Relaxed point defects in Zn3BeSe4 (P-43m)

Each is one defect in a periodic cell, named by the atoms that it adds and removes. Nearby atoms may have rearranged, and its site needn't be the most stable one. Unless it was free, the lattice is the bulk crystal's, which may come from another functional.

Li in place of one Zn atom (Be12LiSe48Zn35, charge -1), relaxed in r2SCAN:
96
Lattice="5.5405 11.0809 5.5405 5.5405 5.5405 -11.0809 -5.5405 11.0809 -5.5405" pbc="T T T"
Se 1.283 17.905 -15.335
Zn -0.002 13.855 -13.853
Zn 2.768 11.083 -13.848
Se 1.311 15.308 -12.396
Se 4.208 17.927 -12.391
Zn 2.807 8.344 -11.058
Be 0.006 11.07 -11.077
Be 5.509 11.069 -11.079
Zn 2.758 13.848 -11.09
Be -0.034 16.606 -11.074
Be 5.524 16.615 -11.087
Zn 2.734 19.427 -11.108
Be 5.538 22.154 -11.082
Se 4.253 9.781 -9.781
Se 1.313 12.387 -9.769
Se 4.219 15.305 -9.764
Se 1.31 17.929 -9.773
Se 6.84 17.925 -9.77
Se 4.227 20.848 -9.765
Se -1.324 15.286 -9.745
Zn 2.807 5.559 -8.268
Zn 0.028 8.301 -8.311
Li 5.539 8.297 -8.308
Zn -2.762 11.082 -8.311
Zn 2.806 11.055 -8.343
Zn 8.273 11.055 -8.273
Zn -0.003 13.833 -8.31
Zn 5.535 13.839 -8.312
Zn 2.76 16.626 -8.313
Zn 5.536 19.394 -8.311
Zn 2.771 22.164 -8.313
Se 1.332 9.762 -6.854
Se 1.309 15.301 -6.852
Se 6.853 15.305 -6.859
Se 4.237 17.921 -6.851
Se 1.312 20.844 -6.854
Se 6.852 20.845 -6.859
Se 4.236 23.464 -6.85
Se 4.256 6.825 -6.825
Se 6.824 9.785 -6.836
Se -1.303 12.386 -6.849
Se 4.229 12.389 -6.844
Se 9.77 17.922 -6.85
Zn 2.804 8.269 -5.565
Be 0.004 5.534 -5.534
Zn -2.766 8.307 -5.542
Be -5.503 11.065 -5.545
Be 0.007 11.064 -5.548
Be 5.57 11.074 -5.535
Zn -2.805 13.806 -5.516
Zn 2.77 13.842 -5.545
Zn 8.318 13.852 -5.536
Be -0.013 16.604 -5.537
Be 5.554 16.615 -5.53
Zn 2.773 19.385 -5.547
Zn 2.771 24.928 -5.543
Se 1.306 6.854 -4.227
Se -1.308 9.763 -4.232
Se 4.223 9.767 -4.223
Se 1.302 12.393 -4.227
Se 6.854 12.408 -4.215
Se -1.335 15.306 -4.229
Se 4.223 15.308 -4.222
Se 9.767 15.308 -4.229
Se 1.305 17.928 -4.239
Se 6.875 17.925 -4.23
Se 4.231 20.836 -4.225
Zn -0.004 2.763 -2.76
Zn 2.757 5.534 -2.768
Zn -0.01 8.305 -2.778
Zn 5.537 8.302 -2.78
Zn -2.805 11.1 -2.811
Zn 2.769 11.078 -2.775
Zn -0.027 13.845 -2.772
Zn 5.542 13.852 -2.761
Zn 2.767 16.627 -2.771
Zn -0.008 19.38 -2.774
Se 1.312 4.222 -1.313
Se 4.226 6.848 -1.311
Se -1.317 6.861 -1.321
Se 1.305 9.77 -1.319
Se 4.225 12.391 -1.304
Se 1.31 15.302 -1.321
Se 6.847 15.303 -1.307
Se -1.311 17.928 -1.312
Se 4.235 17.929 -1.313
Se 1.324 20.824 -1.342
Zn 2.756 8.302 -0.002
Be 5.54 11.072 0.002
Zn 2.762 13.847 0.004
Se 1.307 6.848 1.307
Se 4.221 9.762 1.305
Se 6.85 12.389 1.308
Se 4.225 15.302 1.313
Se 1.309 17.928 1.309
Zn 2.773 11.086 2.773
